Relaxed point defects in ZnAl2Te4 (I-4)

Each is one defect in a periodic cell, named by the atoms that it adds and removes. Nearby atoms may have rearranged, and its site needn't be the most stable one. Unless it was free, the lattice is the bulk crystal's, which may come from another functional.

One Al vacancy (Al17Te36Zn9, net moment 1 μB), relaxed in r2SCAN+rVV10:
62
Lattice="0 0 -11.8317 8.9984 -8.9984 -5.9158 -17.9967 0 11.8317" pbc="T T T"
Al 8.964 -8.97 -11.781
Zn 6.033 -6.052 -11.772
Zn 0 -5.999 -11.824
Te 4.36 -7.443 -10.256
Te -1.579 -1.401 -10.258
Te -1.595 -7.426 -10.244
Te 1.595 -4.572 -10.244
Al 0.008 -2.983 -8.864
Te 7.494 -7.502 -7.65
Te 1.565 -7.401 -7.493
Te -1.565 -4.596 -7.493
Te -4.362 -1.344 -7.469
Te -4.446 -7.43 -7.419
Te 4.446 -4.567 -7.419
Zn 8.924 -8.975 -6.001
Al 6.051 -6.085 -5.997
Al -6.051 -5.913 -5.997
Zn 3.018 -8.967 -5.922
Al 0 -5.999 -5.909
Zn -3.018 -3.03 -5.922
Al -6.022 -0.009 -5.922
Te -7.997 -7.013 -4.5
Te -10 -4.985 -4.5
Te -1.414 -7.566 -4.332
Te 4.635 -7.561 -4.339
Te -4.635 -4.437 -4.339
Te 1.414 -4.431 -4.332
Te -7.419 -1.598 -4.342
Te -1.424 -1.626 -4.348
Al -3.023 -6.003 -2.952
Al 3.023 -5.995 -2.952
Al -3.102 -0.11 -3.028
Al -9.006 -0.017 -2.948
Te 1.425 -7.583 -1.58
Te -1.425 -4.415 -1.58
Te -4.636 -1.656 -1.553
Te -10.544 -1.631 -1.559
Te -4.609 -7.558 -1.548
Te -10.251 -7.269 -1.465
Te -7.746 -4.729 -1.465
Te -13.388 -4.44 -1.548
Te 1.443 -1.593 -1.517
Al -3.028 -8.976 0.018
Al -14.969 -3.022 0.018
Al -2.977 -2.991 -0.006
Zn -11.967 -0.036 0.017
Zn -6.033 -5.945 0.06
Al -8.964 -3.027 0.051
Te -7.53 -7.491 1.64
Te -4.36 -4.555 1.576
Te -10.467 -4.507 1.64
Te -13.627 -1.388 1.585
Te -7.575 -1.373 1.568
Al -5.897 -2.889 2.888
Al -12.038 -2.95 3
Te -7.494 -4.495 4.182
Te -16.451 -1.368 4.357
Te -10.442 -1.406 4.399
Zn -8.924 -3.022 5.831
Zn -15.028 -2.963 5.932
Te -13.368 -1.612 7.501
Al -14.957 -0.049 8.916
